Relaxed structures: amorphous Zr50N40Ta10

A learned potential made each cell by melting and quenching, and DFT then relaxed it at 0 K.

A cell of the glass, with its volume free (40 N, 10 Ta and 50 Zr atoms), relaxed in r2SCAN:
100
Lattice="11.4438 0 0 0 11.4438 0 0 0 11.4438" pbc="T T T"
N 10.88 6.061 0.044
N 6.848 2.209 0.095
Zr 4.274 6.247 0.098
Zr 9.081 9.511 0.392
N 0.162 9.68 0.372
Zr 5.824 9.03 0.574
N 2.618 1.446 0.873
Zr 4.7 2.797 1.045
Zr 1.333 5.783 1.037
Ta 2.503 8.702 1.05
N 7.789 7.728 1.104
Ta 7.747 3.661 1.19
N 9.479 0.343 1.423
Zr 0.683 0.01 1.48
N 0.548 3.802 1.62
Zr 9.571 6.389 1.654
Zr 7.189 0.551 1.81
Zr 3.978 11.337 1.803
Ta 6.666 6.081 2.134
N 2.978 6.864 2.069
Zr 10.302 2.464 2.212
Ta 11.333 8.704 2.327
Zr 2.035 2.613 2.611
N 7.874 2.495 2.867
N 11.358 6.663 2.919
Zr 3.875 5.121 3.153
Zr 4.617 7.995 3.17
Zr 7.741 8.672 3.192
N 0.199 10.528 3.346
Ta 9.606 10.949 3.268
N 8.201 6.486 3.59
Ta 5.935 3.345 3.68
N 7.663 10.957 3.848
Zr 8.593 4.368 3.912
Zr 0.164 4.73 3.871
N 0.223 2.383 3.983
Zr 1.765 7.281 3.973
Zr 2.327 10.241 4.024
N 2.216 4.369 4.207
Zr 4.138 1.236 4.673
Ta 7.679 1.45 4.695
Zr 5.763 10.558 4.694
N 6.012 8.395 4.912
Zr 9.923 6.984 5.013
N 4.721 4.45 5.096
Zr 6.3 6.128 5.232
Ta 11.15 9.816 5.327
Zr 1.833 2.668 5.411
N 7.19 3.713 5.388
N 10.056 4.763 5.433
Zr 10.521 1.455 5.485
N 0.858 6.293 5.7
N 3.748 10.612 5.796
N 6.232 0.915 6.093
Zr 3.058 5.459 6.163
Zr 4.156 8.512 6.348
Zr 7.737 8.729 6.319
N 8.103 6.65 6.45
N 10.197 8.517 6.639
N 3.431 1.733 6.677
Zr 5.438 3.176 6.745
N 0.433 2.2 6.995
Zr 8.493 4.383 6.964
Zr 1.941 11.144 6.969
Zr 0.087 4.764 7.113
Zr 0.967 7.841 7.217
Zr 4.798 0.193 7.568
Zr 7.759 0.967 7.808
N 3.091 7.236 7.874
N 3.723 4.463 8.028
Zr 2.213 2.604 8.215
Zr 9.351 7.062 8.213
Zr 9.908 9.989 8.283
Zr 5.136 6.308 8.443
Ta 10.668 2.172 8.58
N 5.788 2.059 8.705
N 0.021 6.45 8.689
N 9.688 0.493 9.006
N 8.436 5.322 9.09
N 0.609 3.783 9.242
Zr 7.016 9.361 9.229
Zr 2.088 5.71 9.268
Zr 7.242 3.537 9.611
Zr 3.556 8.775 9.586
Zr 4.322 3.568 9.793
N 9.078 8.424 9.884
Zr 0.394 11.012 9.964
Zr 10.204 4.684 10.119
N 5.546 7.856 10.137
N 5.782 5.06 10.198
Zr 5.853 0.668 10.4
Ta 2.968 0.428 10.531
Zr 11.437 7.875 10.525
Zr 7.362 6.579 10.663
N 2.226 7.363 10.847
Zr 8.971 1.233 10.947
Zr 1.276 2.862 11.153
N 2.877 4.534 11.219
N 7.288 10.605 11.17
N 3.878 10.203 11.361

A cell of the glass, with its volume free (40 N, 10 Ta and 50 Zr atoms), relaxed in r2SCAN:
100
Lattice="11.5166 0 0 0 11.5166 0 0 0 11.5166" pbc="T T T"
Zr 11.107 0.089 0.306
N 9.919 6.464 0.335
N 1.772 10.895 0.326
Ta 6.898 3.73 0.71
Zr 10.897 3.137 0.848
Ta 4.522 4.95 0.913
Zr 7.925 6.464 0.902
N 4.036 7.37 0.876
N 0.827 4.985 0.957
Zr 10.4 8.53 0.995
Zr 3.685 10.136 1.04
N 3.497 3.117 1.147
N 9.029 10.285 1.187
Zr 2.211 1.291 1.423
Zr 8.137 1.122 1.485
N 10.149 1.218 1.843
Zr 2.055 6.764 1.846
N 6.802 7.881 1.939
Zr 5.058 1.763 2.061
Zr 6.959 9.973 2.116
Zr 10.728 5.791 2.347
N 0.215 7.786 2.434
Zr 1.145 9.901 2.593
N 7.107 2.787 2.651
Zr 2.184 3.915 2.84
Zr 4.926 7.494 2.83
N 3.254 11.417 2.814
N 3.871 5.462 2.932
N 11.058 3.714 3.086
Zr 9.66 10.606 3.272
Zr 11.375 1.649 3.442
Zr 5.835 4.619 3.558
N 1.282 5.73 3.891
Zr 8.072 7.423 3.945
Zr 8.614 3.736 4.085
N 7.838 9.646 4.127
Ta 2.666 1.212 4.402
N 6.113 6.685 4.438
Zr 3.417 9.881 4.441
N 9.773 5.93 4.454
Zr 7.329 0.539 4.59
Zr 11.246 7.816 4.554
N 1.505 9.014 4.721
N 2.794 3.291 4.936
Zr 11.424 4.588 5.024
Zr 3.054 5.408 5.279
N 6.865 3.851 5.43
Zr 0.194 10.689 5.439
N 0.832 1.321 5.475
Zr 5.962 8.857 5.725
Zr 4.893 2.986 5.896
Zr 10.099 1.635 6.143
Ta 8.821 9.571 6.106
N 6.845 10.767 6.244
N 7.791 7.654 6.271
Zr 6.39 5.89 6.398
N 0.054 7.051 6.527
Zr 9.454 6.28 6.696
N 3.896 9.534 6.735
Zr 4.968 0.152 6.796
Zr 1.897 8.283 6.771
Zr 1.954 2.741 6.963
N 2.84 6.377 7.204
Zr 7.726 3.216 7.349
Zr 2.159 11.215 7.286
N 6.048 1.888 7.559
Zr 0.877 5.516 7.835
N 0.664 9.785 7.797
Ta 4.509 7.38 7.864
Zr 7.66 0.145 8.025
Ta 10.692 8.374 8.079
N 9.35 1.701 8.196
N 1.061 1.19 8.319
N 8.942 9.732 8.364
Ta 3.619 4.668 8.491
Zr 7.409 8.038 8.475
Zr 10.738 11.279 8.541
N 10.404 6.364 8.794
Zr 4.419 9.857 9.086
Zr 11.224 2.599 9.208
Ta 5.451 2.458 9.446
N 3.409 2.788 9.376
N 7.229 3.754 9.665
N 1.935 5.416 9.669
Ta 5.94 5.478 9.672
Zr 8.85 5.274 9.839
Zr 2.458 0.904 9.981
Zr 8.489 2.027 10.234
Zr 1.222 9.456 10.236
N 7.395 6.94 10.333
Zr 3.186 6.999 10.441
N 10.073 3.727 10.524
Zr 8.521 10.188 10.641
Zr 0.137 6.241 10.683
Ta 5.947 0.018 10.943
Zr 2.198 3.847 11.085
N 0.878 2.05 11.158
Zr 5.792 8.155 11.331
N 6.37 1.905 11.492
N 1.344 7.781 11.467

A cell of the glass, with its volume free (40 N, 10 Ta and 50 Zr atoms), relaxed in r2SCAN:
100
Lattice="11.4689 0 0 0 11.4689 0 0 0 11.4689" pbc="T T T"
N 8.85 0.455 0.13
Zr 10.04 7.484 0.183
Zr 7.246 5.493 0.348
Zr 11.158 0.547 0.371
N 10.658 9.685 0.508
N 0.6 4.13 0.646
Zr 4.092 6.073 0.681
N 5.238 10.177 0.747
Ta 1.184 6.038 1.002
N 6.037 1.637 1.065
Zr 6.399 8.337 1.345
N 1.84 10.68 1.288
Zr 9.971 4.256 1.352
N 2.712 2.098 1.485
Zr 8.205 1.941 1.609
Zr 8.858 10.281 1.809
N 10.711 2.041 1.89
Ta 3.598 9.574 1.974
Zr 4.658 2.96 2.237
Ta 0.961 2.911 2.297
N 4.624 7.677 2.411
Zr 0.365 9.634 2.507
Zr 5.916 11.41 2.585
Zr 2.586 0.585 3.072
N 8.061 0.623 3.227
N 7.055 9.489 3.151
N 8.883 3.318 3.282
Ta 7.948 5.178 3.335
Zr 10.983 6.67 3.319
Zr 2.603 7.355 3.276
Ta 5.186 5.724 3.426
Zr 10.502 0.715 3.635
N 9.782 9.821 3.715
N 4.168 10.513 3.803
N 6.842 6.819 4.021
Ta 8.453 8.034 4.099
N 6.32 4.058 4.157
Zr 2.154 4.772 4.174
N 0.82 8.355 4.168
Zr 5.411 8.569 4.316
N 0.846 11.196 4.333
Zr 10.531 3.791 4.604
Zr 7.669 2.377 4.811
Zr 7.885 10.697 4.902
N 0.239 5.566 5.117
Zr 2.387 9.942 5.227
Zr 4.702 3.259 5.4
Ta 4.853 0.16 5.513
Zr 1.542 1.905 5.643
Zr 10.766 9.51 5.571
Ta 1.152 7.282 5.858
Zr 9.838 6.331 6.148
N 2.739 3.883 6.169
Zr 6.773 6.081 6.168
Zr 3.758 6.14 6.309
Zr 10.08 0.941 6.795
N 3.802 10.426 6.843
N 8.983 10.614 6.863
N 5.236 1.698 7.032
N 1.029 9.185 6.958
N 0.708 0.77 7.166
N 5.241 4.739 7.215
Zr 0.934 4.754 7.172
N 8.348 2.077 7.336
Zr 8.457 8.649 7.42
Zr 5.599 8.989 7.412
Ta 9.583 3.702 7.461
N 1.886 6.676 7.726
Zr 7.194 0.282 7.796
Zr 6.601 3.238 7.992
N 6.882 7.253 8.02
N 10.433 5.586 8.141
Zr 2.863 8.653 8.082
Zr 3.566 3.52 8.231
Zr 4.152 0.238 8.5
Zr 11.343 7.715 8.547
Zr 0.882 10.738 8.632
Zr 0.635 2.135 8.894
Zr 8.48 6.122 9.066
N 5.852 10.464 9.133
N 1.619 4.084 9.214
Zr 5.337 6.19 9.164
N 10.747 0.476 9.546
N 9.352 8.121 9.463
N 6.854 1.745 9.624
Ta 2.382 6.058 9.675
N 2.805 10.289 9.724
Zr 9.006 1.922 9.812
Zr 11.136 4.838 10.075
Zr 9.623 10.168 10.076
N 4.022 4.693 10.226
Zr 4.663 9.084 10.406
N 0.51 6.91 10.644
Zr 5.552 3.086 10.811
Zr 6.658 0.029 10.956
N 9.222 5.481 11.078
N 5.787 7.205 11.089
Zr 1.451 8.989 11.108
Zr 2.439 3.453 11.237
Zr 3.094 0.366 11.45

A cell of the glass, with its volume free (40 N, 10 Ta and 50 Zr atoms), relaxed in r2SCAN:
100
Lattice="11.5209 0 0 0 11.5209 0 0 0 11.5209" pbc="T T T"
N 4.871 6.334 0.26
N 7.828 7.063 0.264
Zr 0.829 5.198 0.587
Zr 5.592 10.718 0.562
Zr 0.417 8.353 0.727
Zr 8.555 9.113 0.75
Ta 9.531 3.411 0.899
Zr 2.062 11.16 0.906
Zr 3.566 8.032 1.388
N 2.857 4.4 1.567
Zr 6.503 2.703 1.667
N 7.503 11.1 1.678
Zr 8.036 6.114 2.241
N 1.866 9.312 2.163
N 4.796 9.488 2.177
Zr 3.363 2.327 2.321
Zr 4.916 5.302 2.336
N 8.139 8.159 2.819
N 1.991 0.594 2.876
Zr 0.203 2.319 2.9
Ta 8.922 0.179 2.994
N 3.38 6.782 3.131
Zr 6.65 9.597 3.137
N 5.12 3.301 3.347
Ta 2.131 5.063 3.335
Zr 10.695 5.33 3.532
Zr 3.682 10.602 3.515
Ta 8.785 2.851 3.588
Zr 0.435 10.689 3.596
N 6.336 6.264 3.653
Zr 1.466 7.803 3.742
Zr 9.747 8.851 3.86
N 2.01 3.087 3.988
Zr 5.893 1.39 4.458
N 10.515 3.378 4.606
N 5.666 10.757 4.65
N 8.182 1.128 4.809
Zr 6.655 4.438 4.851
N 0.827 5.926 4.891
Zr 4.601 6.956 4.969
N 0.125 8.919 5.047
Zr 2.118 1.088 5.111
Zr 3.77 3.666 5.179
Zr 7.726 7.202 5.186
Zr 10.294 1.291 5.647
Zr 0.84 3.773 5.832
Zr 7.704 10.536 5.812
N 9.062 8.665 6.044
N 0.626 11.394 5.984
N 5.699 3.031 6.141
Zr 10.886 7.119 6.246
Zr 1.938 9.403 6.206
Zr 9.572 4.344 6.439
N 6.275 6.203 6.495
Zr 4.737 10.431 6.537
Zr 2.343 6.127 6.678
Zr 10.591 10.08 6.68
N 2.324 2.341 6.88
Zr 7.586 2.095 7.001
N 8.954 11.512 7.164
Zr 4.436 1.77 7.377
N 9.825 2.573 7.499
Ta 5.1 4.671 7.551
N 6.584 9.756 7.617
Ta 5.645 7.891 7.759
Zr 1.442 0.383 8.201
Zr 7.575 5.702 8.219
N 1.94 9.8 8.22
Ta 2.516 3.692 8.439
N 9.68 5.436 8.458
N 4.161 11.473 8.497
Ta 9.869 0.882 8.724
N 10.895 10.599 8.812
Zr 0.236 5.362 8.931
Zr 8.541 9.405 9.013
Zr 6.341 11.427 8.992
N 4.393 3.216 9.13
N 7.533 7.59 9.071
N 7.872 1.555 9.186
N 4.399 8.086 9.231
Zr 0.333 8.628 9.15
Zr 9.24 3.502 9.566
Zr 3.346 9.853 9.743
Ta 6.328 2.926 9.763
Zr 2.833 6.738 9.992
N 1.804 4.44 10.305
N 1.755 0.308 10.431
Zr 3.823 1.299 10.364
Zr 9.5 6.69 10.448
N 0.409 6.839 10.537
N 7.246 10.138 10.624
Zr 0.768 2.388 10.674
Zr 6.053 7.892 10.75
N 10.21 1.793 10.803
N 10.109 8.879 10.793
Zr 11.008 11.035 10.964
Zr 3.853 4.311 11.143
Zr 8.216 0.773 11.305
N 7.753 3.131 11.396
Ta 6.902 5.098 11.415

A cell of the glass, with its volume free (40 N, 10 Ta and 50 Zr atoms), relaxed in r2SCAN:
100
Lattice="11.4359 0 0 0 11.4359 0 0 0 11.4359" pbc="T T T"
N 7.417 10.984 0.004
N 9.027 1.795 0.059
Zr 10.697 5.465 0.117
N 2.02 8.478 0.134
Ta 4.365 4.123 0.159
Zr 11.328 1.823 0.27
N 10.648 11.018 0.356
Zr 6.246 1.378 0.549
N 6.542 3.639 0.965
N 4.475 0.321 1.227
Zr 6.717 9.268 1.164
Zr 3.569 9.613 1.251
Ta 1.626 4.251 1.421
Zr 8.978 0.151 1.628
Zr 8.812 3.381 1.64
N 11.057 3.66 1.606
Zr 7.013 6.025 1.801
N 9.128 5.684 1.976
Zr 1.277 7.529 1.97
Zr 9.505 7.909 1.972
N 3.606 3.8 2.05
Zr 0.277 10.619 2.2
Zr 2.663 1.2 2.338
Zr 3.924 6.04 2.429
Zr 5.555 3.374 2.885
N 7.383 8.028 2.996
N 1.692 5.501 3.113
N 3.096 8.069 3.059
Ta 11.19 2.105 3.239
N 10.101 9.772 3.29
Ta 5.152 0.038 3.378
Zr 10.839 5.268 3.399
N 5.929 5.622 3.554
N 1.088 0.315 3.815
Zr 5.191 8.372 3.754
N 9.64 3.378 3.941
N 4.028 1.731 3.977
Zr 2.674 3.66 4.048
Zr 8.132 9.869 3.997
Zr 8.001 1.511 4.221
Zr 2.424 9.92 4.288
Zr 7.922 4.531 4.531
Ta 2.274 6.655 4.709
N 9.513 6.372 4.792
Ta 10.523 11.236 4.847
Zr 11.059 8.185 4.937
Ta 7.634 7.32 5.007
N 4.449 10.172 5.011
Zr 4.996 5.545 5.507
Zr 1.538 1.407 5.609
Zr 5.281 2.336 5.678
N 8.427 11.213 5.719
N 5.827 7.694 5.799
N 1.793 8.406 5.8
N 7.751 2.845 5.985
Zr 10.252 2.992 6.098
Zr 6.232 10.466 6.25
Zr 3.885 8.375 6.576
N 3.195 6.174 6.671
Zr 2.615 3.912 6.992
Zr 9.593 6.396 6.993
N 0.673 2.788 7.132
N 4.948 3.943 7.231
N 10.968 8.015 7.154
N 5.629 0.906 7.286
Zr 9.277 9.691 7.266
Zr 0.991 9.754 7.356
Zr 7.791 1.246 7.458
Zr 7.202 4.388 7.52
Zr 3.599 0.048 7.636
Zr 1.417 6.854 7.655
N 9.512 4.355 7.768
Zr 6.683 7.715 7.917
N 5.06 9.563 7.977
Zr 0.617 1.071 8.547
N 7.798 10.684 8.466
Zr 0.008 4.371 8.597
N 8.734 7.831 8.643
N 2.899 1.825 8.683
Zr 4.356 5.621 8.651
Zr 5.056 2.432 8.874
N 10.708 10.178 8.925
N 7.202 2.797 9.039
N 2.089 10.739 9.107
N 6.534 5.99 9.239
Ta 10.695 7.931 9.403
Zr 3.445 9.006 9.532
N 0.359 6.272 9.629
Zr 9.214 2.974 9.717
Zr 6.09 10.554 9.728
Zr 2.195 3.31 10.039
Zr 9.208 11.274 10.115
Ta 6.768 4.348 10.487
Zr 8.195 6.91 10.476
Zr 0.747 10.035 10.65
Zr 3.21 0.636 10.701
Zr 2.241 6.433 10.775
Ta 5.383 7.049 10.966
N 5.133 9.077 11.053
N 10.133 7.695 11.368

A cell of the glass, with its volume free (40 N, 10 Ta and 50 Zr atoms), relaxed in r2SCAN:
100
Lattice="11.5174 0 0 0 11.5174 0 0 0 11.5174" pbc="T T T"
N 8.302 1.537 0.142
Zr 6.892 6.026 0.198
N 8.984 5.862 0.447
N 11.409 0.794 0.471
Zr 2.764 5.723 0.516
Zr 11.143 5.694 0.564
Zr 7.052 9.271 0.981
Zr 0.662 2.91 1.182
Zr 8.707 3.555 1.225
Zr 6.453 0.79 1.264
N 3.361 3.683 1.525
Zr 3.913 8.434 1.495
N 5.94 7.726 1.825
N 8.793 8.383 1.763
Zr 1.239 10.903 1.79
Zr 9.691 0.711 1.947
Zr 3.219 1.614 2.111
N 0.969 5.117 2.099
Zr 5.653 3.439 2.235
N 7.117 5.015 2.244
N 3.388 6.636 2.634
Zr 1.212 7.477 2.63
N 7.889 1.991 2.718
Zr 8.723 6.425 2.689
Zr 10.136 9.427 2.863
N 5.193 1.252 2.989
N 2.549 9.341 3.006
Zr 5.546 6.146 3.295
Zr 2.616 4.599 3.392
N 11.241 11.38 3.368
Ta 11.121 4.933 3.733
Ta 6.345 8.763 3.834
Zr 4.222 10.773 3.786
N 2.5 0.528 3.953
N 4.799 4.144 4.088
Zr 7.078 0.581 4.379
Zr 8.999 2.94 4.388
Zr 0.934 1.892 4.65
N 7.48 7.221 4.626
Zr 1.203 10.127 4.578
Zr 4.162 2.161 4.743
Zr 3.499 7.919 4.668
N 0.99 4.1 4.961
Zr 11.223 7.453 5.134
Zr 10.125 0.019 5.334
N 10.6 9.435 5.264
N 7.245 2.336 5.591
N 4.907 0.397 5.741
Ta 8.908 5.984 5.741
Zr 8.55 8.937 5.812
Ta 4.415 4.876 5.924
N 10.375 2.073 6.009
Zr 1.792 5.754 6.128
N 0.797 11.492 6.202
Ta 6.997 4.216 6.353
N 8.233 11.153 6.429
Zr 5.917 7.231 6.5
Zr 10.931 4.059 6.825
Zr 6.016 10.439 6.809
Zr 3.014 11.473 6.911
Zr 5.563 2.033 7.233
Zr 8.581 1.707 7.45
Zr 0.237 9.624 7.521
N 9.419 5.613 7.715
Zr 0.172 1.258 7.844
N 7.26 8.789 7.753
Zr 2.856 3.263 7.975
N 1.161 5.079 8.03
N 7.221 3.323 8.107
Ta 8.871 10.2 8.323
N 4.392 10.299 8.333
Zr 11.181 6.746 8.65
N 10.409 2.951 8.656
Zr 7.87 6.902 8.672
N 5.161 6.998 8.672
Zr 5.401 4.839 8.847
N 1.109 11.069 8.838
Zr 2.98 6.699 8.961
N 1.3 8.167 8.971
N 4.857 2.636 9.222
Zr 5.82 8.935 9.476
Zr 2.657 9.705 9.534
Zr 9.317 4.574 9.721
Zr 4.876 0.461 9.809
N 7.181 5.169 9.847
Ta 0.887 4.086 9.878
N 3.092 4.79 9.908
Zr 6.935 2.763 10.247
Ta 10.994 10.637 10.434
Ta 7.866 11.442 10.406
Zr 10.12 1.829 10.505
Zr 1.708 0.868 10.582
N 7.322 7.899 10.704
N 3.208 7.824 10.944
Zr 3.75 3.106 11.029
N 6.058 10.592 11.032
Zr 9.456 8.042 11.209
Ta 1.021 8.191 11.2
N 1.475 10.216 11.311
N 10.681 3.721 11.374
